Relaxed structures: amorphous Ge50Ga18Se32

A learned potential made each cell by melting and quenching, and DFT then relaxed it at 0 K.

A cell of the glass, with its volume free (18 Ga, 50 Ge and 32 Se atoms), relaxed in r2SCAN+rVV10:
100
Lattice="13.5122 0 0 0 13.5122 0 0 0 13.5122" pbc="T T T"
Se 3.25 12.289 0.233
Ga 4.453 10.23 0.387
Se 6.254 2.463 0.518
Ge 8.267 6.007 0.452
Ga 10.989 10.856 0.763
Se 9.342 12.518 0.849
Se 13.446 10.47 1.06
Ga 7.87 8.311 1.431
Ge 0.498 0.538 1.747
Ga 10.059 1.108 1.658
Ge 2.301 2.161 1.852
Ge 7.304 4.222 1.887
Ga 3.219 5.648 1.885
Se 10.215 8.851 2.066
Ga 12.516 3.953 2.193
Ge 4.701 1.553 2.39
Se 5.474 12.711 2.498
Ge 4.233 9.305 2.566
Ge 1.408 4.244 2.693
Ge 5.482 5.66 2.791
Ge 1.037 11.9 2.779
Se 12.129 1.542 2.937
Se 2.406 7.779 2.89
Se 10.879 5.525 3.128
Ge 8.7 2.557 3.23
Ge 6.214 8.007 3.183
Ga 3.45 11.434 3.478
Ga 10.343 9.556 4.447
Se 9.474 11.807 4.545
Se 12.724 9.399 4.632
Ge 5.173 2.226 4.721
Ga 6.835 12.514 4.697
Ge 9.731 4.201 4.775
Ge 7.412 1.311 4.913
Ge 13.246 11.738 4.912
Ga 1.694 4.506 5.046
Ge 5.38 4.608 4.951
Ge 3.271 7.906 5.543
Ge 5.671 8.67 5.468
Se 13.445 6.205 5.665
Ge 3.42 12.237 5.774
Ge 7.586 4.947 5.859
Se 1.242 2.171 6.038
Ge 11.23 12.675 6.074
Ga 3.52 1.145 6.177
Ge 3.542 5.531 6.185
Se 9.796 7.968 6.273
Ge 5.575 11.026 6.253
Ge 7.37 7.282 6.538
Ge 0.975 8.696 6.646
Se 1.301 11.55 6.799
Ge 10.867 3.8 7
Ge 10.739 1.378 7.072
Ge 8.218 1.335 7.209
Ge 12.907 4.991 7.608
Ge 7.396 3.585 7.977
Ge 1.194 3.418 8.148
Ge 10.289 11.682 8.109
Ge 10.428 9.256 8.314
Se 4.378 1.115 8.519
Ge 3.224 4.775 8.475
Se 3.061 8.534 8.563
Ge 6.473 11.068 8.584
Ga 8.132 12.858 8.644
Se 6.927 6.737 8.767
Se 12.746 8.74 8.791
Ge 5.185 3.409 9.213
Ge 9.442 4.062 9.187
Ge 11.7 0.928 9.35
Ge 12.452 6.449 9.532
Ge 6.846 8.925 9.762
Ge 0.375 1.926 9.871
Se 11.673 12.172 10.002
Ga 2.423 0.544 10.13
Ge 3.261 6.566 10.197
Ga 9.173 8.387 10.278
Ga 3.336 10.152 10.331
Ge 10.141 6.126 10.396
Se 1.433 11.672 10.388
Se 5.072 11.752 10.39
Ge 9.857 1.965 10.559
Se 8.032 0.483 10.794
Ge 0.86 6.009 10.986
Ge 0.266 3.645 11.651
Ga 5.279 3.67 11.836
Ga 5.822 8.248 11.837
Se 3.728 1.44 11.965
Se 10.899 9.682 12.029
Se 6.752 5.949 12.05
Se 3.464 8.689 12.321
Ge 10.376 5.639 12.768
Ga 1.12 11.895 12.8
Se 3.439 4.969 12.928
Se 13.244 0.336 13.024
Se 10.008 2.484 12.993
Ge 2.167 2.911 13.038
Se 0.462 7.375 13.028
Ge 11.663 7.658 13.015
Ge 11.963 3.894 13.313
Se 6.923 9.911 13.313

A cell of the glass, with its volume free (18 Ga, 50 Ge and 32 Se atoms), relaxed in r2SCAN+rVV10:
100
Lattice="13.5207 0 0 0 13.5207 0 0 0 13.5207" pbc="T T T"
Ge 10.887 11.435 0.022
Se 3.621 3.591 0.318
Se 4.879 7.098 0.308
Ga 7.843 13.294 0.61
Ga 2.781 1.23 0.7
Ge 8.121 9.584 0.74
Ga 2.515 7.159 0.923
Ge 0.439 1.847 0.994
Se 11.835 7.684 1.074
Ge 4.195 10.845 1.51
Ge 13.404 4.179 1.586
Ge 12.805 11.615 1.562
Ge 8.071 5.7 1.711
Se 9.189 11.612 1.802
Se 6.102 0.93 1.902
Ga 9.427 7.834 1.914
Ge 2.309 9.276 2.056
Ge 5.713 6.097 2.32
Ge 3.94 13.23 2.252
Ge 1.913 5.361 2.537
Ge 6.328 9.879 2.488
Ge 4.092 4.224 2.639
Ge 13.123 0.342 2.71
Se 9.221 1.592 3.059
Ga 9.226 4.117 3.119
Ge 0.16 9.899 3.083
Se 11.779 4.071 3.489
Ge 12.466 7.696 3.528
Ge 5.631 7.908 3.916
Ge 11.478 1.648 3.984
Ge 7.192 0.339 4.075
Ga 3.244 8.244 4.128
Se 10.138 8.662 4.173
Ge 6.939 11.329 4.53
Ge 3.535 0.322 4.569
Ge 4.192 2.721 4.6
Ge 1.132 0.009 4.654
Se 1.775 6.26 4.8
Ge 0.799 11.185 5.077
Se 8.839 5.248 5.401
Ge 6.288 2.051 5.605
Ge 2.901 10.098 5.645
Ge 4.687 11.863 5.627
Se 10.762 12.156 5.589
Ga 6.831 6.827 5.757
Ga 2.891 4.324 5.965
Ge 11.585 0.886 6.353
Ge 8.438 11.827 6.547
Ga 8.137 3.29 6.603
Ge 10.535 7.672 6.638
Se 12.925 8.388 6.574
Se 12.533 4.198 6.798
Ga 12.627 10.835 6.755
Ge 0.543 0.855 6.894
Se 4.737 5.778 6.902
Ge 1.138 3.211 7.452
Ga 6.081 0.828 7.669
Ge 9.257 9.691 7.674
Se 9.912 1.958 7.756
Se 7.278 8.07 7.918
Se 2.939 9.22 7.905
Se 5.253 12.018 8.03
Ge 8.341 0.07 8.477
Ga 0.672 8.509 8.667
Ga 5.312 4.431 8.753
Se 1.201 6.184 8.789
Ge 1.12 12.832 8.797
Se 4.366 2.198 8.872
Se 7.697 4.057 9
Ga 12.44 5.12 8.989
Ga 3.09 11.349 9.098
Ge 12.653 11.433 9.111
Ga 8.38 6.354 9.289
Se 10.748 6.889 9.415
Ge 10.61 12.663 9.7
Ge 1.267 3.073 10.004
Se 9.159 10.607 10.01
Se 13.256 9.588 10.522
Ge 1.44 0.757 10.722
Se 12.512 3.474 10.689
Se 4.611 5.603 10.765
Ge 7.439 0.516 10.862
Ga 2.151 5.191 10.862
Ge 5.277 1.647 11.117
Se 3.71 10.086 11.071
Se 7.714 6.905 11.579
Ge 10.27 7.047 11.977
Ge 10.963 13.392 12.05
Ge 3.445 0.374 12.061
Ga 9.933 9.512 12.199
Se 6.863 12.004 12.211
Ge 5.48 3.834 12.274
Se 1.139 6.723 12.433
Ge 13.307 0.514 12.517
Ge 9.026 1.27 12.595
Se 9.689 3.576 12.568
Ge 4.38 11.686 12.624
Ge 7.696 4.854 12.969
Ge 12.433 5.592 13.186
Se 0.859 11.983 13.303

A cell of the glass, with its volume free (18 Ga, 50 Ge and 32 Se atoms), relaxed in r2SCAN+rVV10:
100
Lattice="13.5207 0 0 0 13.5207 0 0 0 13.5207" pbc="T T T"
Ga 8.75 12.675 0.295
Ge 9.133 6.683 0.376
Ge 12.997 3.098 0.49
Se 6.394 12.305 0.629
Ge 7.66 8.689 0.829
Ge 7.502 4.947 0.911
Ge 13.167 5.448 0.909
Ga 5.242 8.43 1.484
Se 10.66 12.085 1.551
Ge 8.755 2.984 1.654
Ge 11.1 6.425 1.822
Se 0.293 13.134 1.999
Se 3.662 1.578 2.078
Se 3.862 10.46 2.188
Se 3.316 5.102 2.288
Ge 1.096 8.139 2.266
Ga 5.667 0.244 2.5
Ge 12.936 1.856 2.575
Ge 12.22 8.495 2.646
Ge 0.927 5.746 3.092
Ge 8.42 9.198 3.126
Ge 7.343 1.79 3.223
Ge 4.806 6.771 3.239
Ge 10.607 10.273 3.153
Ge 10.617 2.495 3.296
Ge 6.882 5.514 3.38
Ga 2.176 0.285 3.548
Ga 4.154 3.327 3.817
Ge 5.047 11.864 3.794
Ge 2.279 9.545 3.896
Se 9.295 0.637 4.156
Ga 10.752 6.014 4.215
Ge 8.527 7.048 4.417
Ge 6.977 10.616 4.522
Se 0.631 1.802 4.736
Ge 6.436 3.502 4.705
Se 12.337 7.726 4.971
Ge 3.76 7.965 5.086
Se 10.865 3.824 5.205
Ge 3.198 12.47 5.321
Se 12.445 12.669 5.541
Ge 10.713 10.999 5.58
Ge 2.44 3.207 5.661
Ge 5.697 9.153 5.97
Ge 1.43 10.812 5.999
Ge 8.404 11.912 6.143
Se 0.994 5.006 6.167
Ga 8.488 0.891 6.558
Ge 7.464 7.649 6.604
Ga 2.584 6.705 6.802
Ge 4.929 0.015 6.857
Ge 6.561 2.418 7.038
Ge 5.25 11.037 7.461
Ge 11.18 9.609 7.624
Se 4.331 5.152 7.714
Ga 12.078 0 7.755
Se 11.413 5.818 7.946
Se 8.169 4.256 8.026
Ge 2.355 2.418 8.084
Ga 6.528 6.006 8.099
Se 10.179 1.204 8.249
Ge 8.822 8.933 8.222
Se 2.969 10.672 8.346
Se 7.695 11.103 8.382
Se 0.013 1.966 8.631
Ge 1.338 7.387 8.771
Ge 12.467 7.816 8.757
Se 3.478 0.405 8.9
Se 12.285 11.312 9.092
Ge 12.562 4.256 9.412
Ga 3.105 4.172 9.646
Se 7.367 1.113 9.86
Ge 2.456 9.092 10.053
Ge 8.217 3.338 10.274
Ge 1.133 5.459 10.284
Se 6.351 6.71 10.542
Ge 8.577 7.868 10.483
Ga 5.127 1.182 10.63
Ge 10.597 3.783 10.914
Ga 4.512 8.416 11.09
Se 5.835 10.455 11.142
Ge 12.016 7.671 11.253
Ga 11.378 11.455 11.395
Se 4.475 3.376 11.538
Se 8.959 11.93 11.456
Ge 10.073 6.228 11.626
Se 12.49 0.073 11.75
Ge 1.112 10.334 11.782
Ga 6.71 4.444 11.982
Ge 8.044 9.737 12.103
Ga 4.999 12.715 12.095
Ge 0.391 6.561 12.368
Ga 11.279 2.081 12.613
Se 11.335 9.463 12.718
Se 1.454 2.511 12.836
Se 2.676 12.064 12.761
Ga 0.994 0.217 13.187
Se 3.907 7.389 13.187
Se 8.97 1.526 13.252
Ge 1.667 8.459 13.375

A cell of the glass, with its volume free (18 Ga, 50 Ge and 32 Se atoms), relaxed in r2SCAN+rVV10:
100
Lattice="13.4922 0 0 0 13.4922 0 0 0 13.4922" pbc="T T T"
Ga 3.204 3.295 0.108
Ge 7.304 3.273 0.285
Ge 7.278 5.726 0.459
Ge 7.213 10.215 0.514
Ga 9.406 2.022 0.658
Ge 3.215 10.331 0.803
Ga 1.677 6.552 0.909
Ge 5.128 6.812 0.909
Ga 9.095 8.789 1.035
Ge 12.275 8.01 1.256
Ge 5.3 2.403 1.379
Se 11.584 2.945 1.436
Ge 5.256 9.166 1.499
Ge 1.269 8.951 1.655
Ge 7.454 12.221 1.901
Ge 2.118 4.357 1.99
Se 8.992 6.476 1.998
Ga 11.521 12.203 2.055
Ge 1.525 0.198 2.197
Se 9.425 0.14 2.303
Ge 3.537 12.328 2.309
Ge 5.58 0.199 2.404
Se 10.508 9.979 2.642
Ge 4.186 5.397 2.73
Se 5.937 3.849 3.344
Ge 1.657 2.393 3.475
Se 12.591 6.624 3.507
Ge 0.046 12.166 3.483
Ga 11.597 4.279 3.621
Ga 5.656 9.552 3.866
Ge 1.384 9.959 3.938
Ga 7.769 5.966 4.082
Se 7.499 11.257 4.116
Ge 3.614 10.845 4.297
Ga 11.19 8.4 4.469
Se 3.604 6.714 4.612
Ge 13.021 2.509 4.754
Se 9.454 4.181 4.784
Ge 6.073 13.256 4.835
Ge 5.891 7.374 4.957
Se 3.436 2.276 5.096
Ge 12.733 0.037 5.419
Se 9.116 7.863 5.46
Se 7.575 1.425 5.571
Ge 0.96 8.776 6.044
Ge 0.909 6.153 6.146
Se 12.243 9.771 6.178
Ge 4.549 11.943 6.313
Ga 9.983 5.825 6.539
Se 1.373 13.072 6.653
Se 6.267 10.35 6.948
Ga 2.019 1.95 6.992
Se 0.001 3.21 6.971
Se 9.553 11.516 7.052
Ge 5.702 8.04 7.294
Ga 11.218 13.291 7.412
Se 12.102 6.195 7.62
Se 10.167 2.097 7.802
Ge 7.928 1.142 7.922
Se 6.24 4.721 8.052
Se 2.474 5.906 8.175
Ge 1.763 9.647 8.213
Ga 11.799 8.531 8.334
Ge 8.463 5.626 8.42
Ge 3.567 8.017 8.557
Ge 7.703 7.972 8.683
Ge 7.765 12.285 8.661
Ge 4.314 12.559 8.712
Ge 9.624 9.578 8.766
Ge 1.923 12.009 8.927
Ge 6.505 2.667 9.214
Se 2.472 2.466 9.266
Ge 4.483 1.345 9.568
Se 12.4 13.464 9.63
Ge 0.285 8.445 9.817
Ga 10.852 1.766 10.135
Ge 9.222 11.336 10.456
Ge 9.133 4.851 10.661
Ga 1.306 6.043 10.673
Se 11.519 4.036 10.771
Ge 6.703 8.285 10.874
Ge 5.241 11.782 10.946
Ge 4.21 8.154 10.956
Ga 11.491 11.735 11.264
Ge 7.655 3.007 11.358
Ge 1.509 11.886 11.399
Ge 7.285 10.551 11.642
Se 9.137 1.085 11.724
Se 13.312 10.115 11.654
Se 4.771 0.522 11.849
Se 4.443 4.336 11.806
Ge 3.452 10.396 11.85
Ge 8.309 6.77 11.998
Se 1.086 2.385 12.318
Se 10.187 8.202 12.44
Ge 3.47 6.436 12.552
Ga 12.743 3.846 13
Se 13.119 6.214 13.05
Ga 0.848 0.09 13.278
Se 11.906 13.093 13.275

A cell of the glass, with its volume free (18 Ga, 50 Ge and 32 Se atoms), relaxed in r2SCAN+rVV10:
100
Lattice="13.4858 0 0 0 13.4858 0 0 0 13.4858" pbc="T T T"
Se 10.101 11.512 0.04
Ge 0.585 13.186 0.294
Ge 9.843 0.524 0.504
Ge 0.8 2.125 0.708
Se 5.794 5.926 0.731
Ge 2.452 11.683 0.694
Ge 6.505 11.786 0.767
Se 1.966 5.937 0.889
Ga 3.039 8.106 1.01
Se 1.112 9.633 1.139
Ga 11.412 4.666 1.195
Se 8.217 8.214 1.187
Se 9.09 3.616 1.443
Ga 4.711 1.531 1.852
Ge 4.447 12.552 1.861
Ge 9.821 9.986 2.108
Se 12.598 2.897 2.425
Ge 2.522 2.481 2.459
Se 11.274 6.682 2.474
Se 8.089 11.86 2.678
Ge 11.157 0.884 2.91
Se 4.59 8.299 2.872
Ga 2.658 4.838 3.066
Ga 4.92 5.724 3.076
Se 13.296 12.975 3.157
Ge 0.741 9.397 3.523
Se 6.496 1.735 3.695
Ga 8.084 3.686 3.664
Ge 13.055 7.259 4.012
Ge 4.308 11.64 4.117
Ge 1.464 1.111 4.29
Se 7.126 5.846 4.272
Ge 3.099 9.533 4.341
Ga 6.72 11.334 4.639
Ga 12.997 11.081 4.781
Ge 1.309 5.765 4.871
Se 10.514 11.206 4.971
Se 7.418 9.083 5.167
Ge 11.045 1.355 5.395
Ge 9.689 3.402 5.454
Ge 3.268 13.316 5.519
Ge 5.01 1.553 5.638
Ge 11.462 7.515 5.889
Ge 13.377 1.873 6.018
Se 3.442 3.242 6.03
Ge 9.693 9.2 6.134
Ge 13.441 4.262 6.206
Ge 11.136 5.134 6.386
Ge 3.508 8.955 6.638
Ge 6.72 5.548 6.727
Se 8.018 12.799 6.731
Ge 2.537 6.755 6.796
Ga 10.556 12.935 6.819
Ge 13.47 10.724 7.128
Ge 6.791 1.41 7.34
Ga 4.307 5.136 7.255
Ga 5.867 8.919 7.259
Se 8.16 3.46 7.372
Ge 12.626 8.447 7.862
Ge 2.713 13.033 7.917
Ge 2.241 10.621 7.963
Ge 0.505 0.817 8.197
Ge 7.389 7.344 8.394
Ge 9.099 9.28 8.531
Se 5.593 10.961 8.483
Ge 12.343 12.469 8.482
Ge 13.434 4.704 8.622
Ge 0.916 6.924 8.605
Se 11.023 4.851 8.775
Ge 7.855 11.425 8.955
Se 4.615 4.529 9.547
Ga 4.158 0.413 9.734
Se 6.467 1.394 9.673
Ge 11.225 9.159 9.794
Ge 0.762 2.766 9.88
Se 10.046 1.284 9.979
Ge 3.237 2.655 10.192
Ga 1.551 9.935 10.22
Ge 12.712 11.016 10.417
Ga 8.237 13.329 10.623
Ge 6.362 6.816 10.687
Se 1.674 7.6 10.736
Se 7.541 9.135 11.213
Se 1.381 13.45 11.407
Se 8.399 5.442 11.533
Se 4.844 12.401 11.504
Ge 2.739 11.371 11.793
Se 11.352 8.058 11.924
Ga 11.325 1.024 11.965
Ge 13.051 2.737 12.087
Se 12.078 4.878 12.42
Ga 9.086 7.682 12.409
Ge 12.185 12.247 12.461
Se 3.709 2.89 12.57
Ge 3.83 5.556 12.561
Se 4.293 8.815 12.614
Ge 7.504 0.18 13.003
Ge 6.022 2.157 13.33
Ga 7.286 4.244 13.341
Ga 6.48 9.503 13.416

A cell of the glass, with its volume free (18 Ga, 50 Ge and 32 Se atoms), relaxed in r2SCAN+rVV10:
100
Lattice="13.4868 0 0 0 13.4868 0 0 0 13.4868" pbc="T T T"
Se 2.133 11.44 0.056
Ge 5.95 0.188 0.191
Se 1.932 1.594 0.503
Ga 13.277 2.67 0.892
Se 8.048 9.155 0.865
Se 12.134 10.622 0.874
Ga 6.317 7.29 0.966
Se 4.224 4.942 1.189
Ga 11.1 12.854 1.271
Se 4.972 11.79 1.486
Ge 6.771 2.1 1.63
Ga 12.974 6.802 1.823
Se 0.725 4.744 1.908
Ga 0.833 10.729 1.921
Ga 9.607 4.929 2.139
Ge 12.043 1.306 2.444
Ga 3.083 1.65 2.615
Se 7.328 5.613 2.585
Se 8.991 12.41 2.621
Ge 4.841 3.264 2.703
Ge 6.699 10.23 2.847
Se 5.068 8.285 2.859
Se 1.041 8.388 2.861
Ge 10.164 2.735 3.203
Se 11.077 6.505 3.211
Ge 8.252 1.19 3.339
Ge 3.839 12.939 3.352
Se 1.54 12.089 3.779
Ge 9.43 8.693 3.916
Ga 7.155 7.578 4.128
Ga 0.003 0.618 4.274
Ga 0.88 4.436 4.358
Se 12 10.889 4.603
Se 1.838 2.198 4.668
Ge 9.504 11.103 4.778
Ge 4.586 4.382 4.992
Ga 13.301 8.746 4.971
Se 2.708 5.878 5.066
Ga 5.188 12.553 5.431
Ge 7.133 0.624 5.511
Ge 10.457 3.318 5.581
Ge 6.135 6.123 5.815
Se 5.493 10.155 5.808
Ge 12.481 4.752 5.975
Se 1.613 9.862 6.205
Se 9.721 7.93 6.314
Ge 12.008 7.172 6.367
Ge 9.099 12.975 6.378
Se 8.239 4.479 6.548
Ge 12.96 0.25 6.628
Ga 13.117 11.291 6.797
Ge 10.703 1.234 6.945
Ge 6.917 2.503 7.106
Ge 4.591 3.258 7.208
Se 3.594 12.661 7.345
Ga 7.069 9.913 7.533
Ge 4.709 7.105 7.66
Ge 3.058 1.464 7.998
Ge 0.054 3.85 8.077
Ge 3.01 9.118 8.268
Ge 8.409 11.726 8.344
Ge 0.607 1.458 8.389
Ge 12.204 10.137 8.733
Ge 12.472 7.662 8.757
Ge 4.2 5.016 8.876
Se 6.779 7.93 8.869
Ge 7.715 1.944 9.347
Ge 10.145 1.851 9.256
Ge 1.779 5.116 9.311
Ge 1.322 7.525 9.445
Ga 4.795 12.503 9.566
Ge 11.704 3.734 9.679
Ge 10.335 11.265 9.663
Se 10.763 6.087 9.873
Ge 7.111 13.12 9.887
Se 0.486 11.373 10.102
Se 3.381 0.836 10.43
Ge 11.128 13.458 10.481
Se 4.076 10.535 10.705
Ge 0.096 0.468 10.763
Ga 5.922 9.044 10.919
Ge 6.638 3.218 11.143
Ge 4.855 4.888 11.223
Se 9.98 9.71 11.434
Se 1.34 4.58 11.681
Ge 1.132 8.024 11.873
Ge 12.72 3.309 11.981
Ge 4.841 1.791 12.147
Ga 11.397 5.376 12.228
Ge 7.741 10.174 12.16
Ge 5.145 7.149 12.251
Ge 0.428 10.416 12.348
Ge 7.698 12.631 12.256
Ge 10.009 13.323 12.642
Ga 3.331 3.55 12.903
Se 10.061 2.21 13.038
Se 12.429 7.435 13.049
Ge 7.967 3.259 13.186
Se 9.137 5.498 13.254
Se 2.969 7.653 13.324
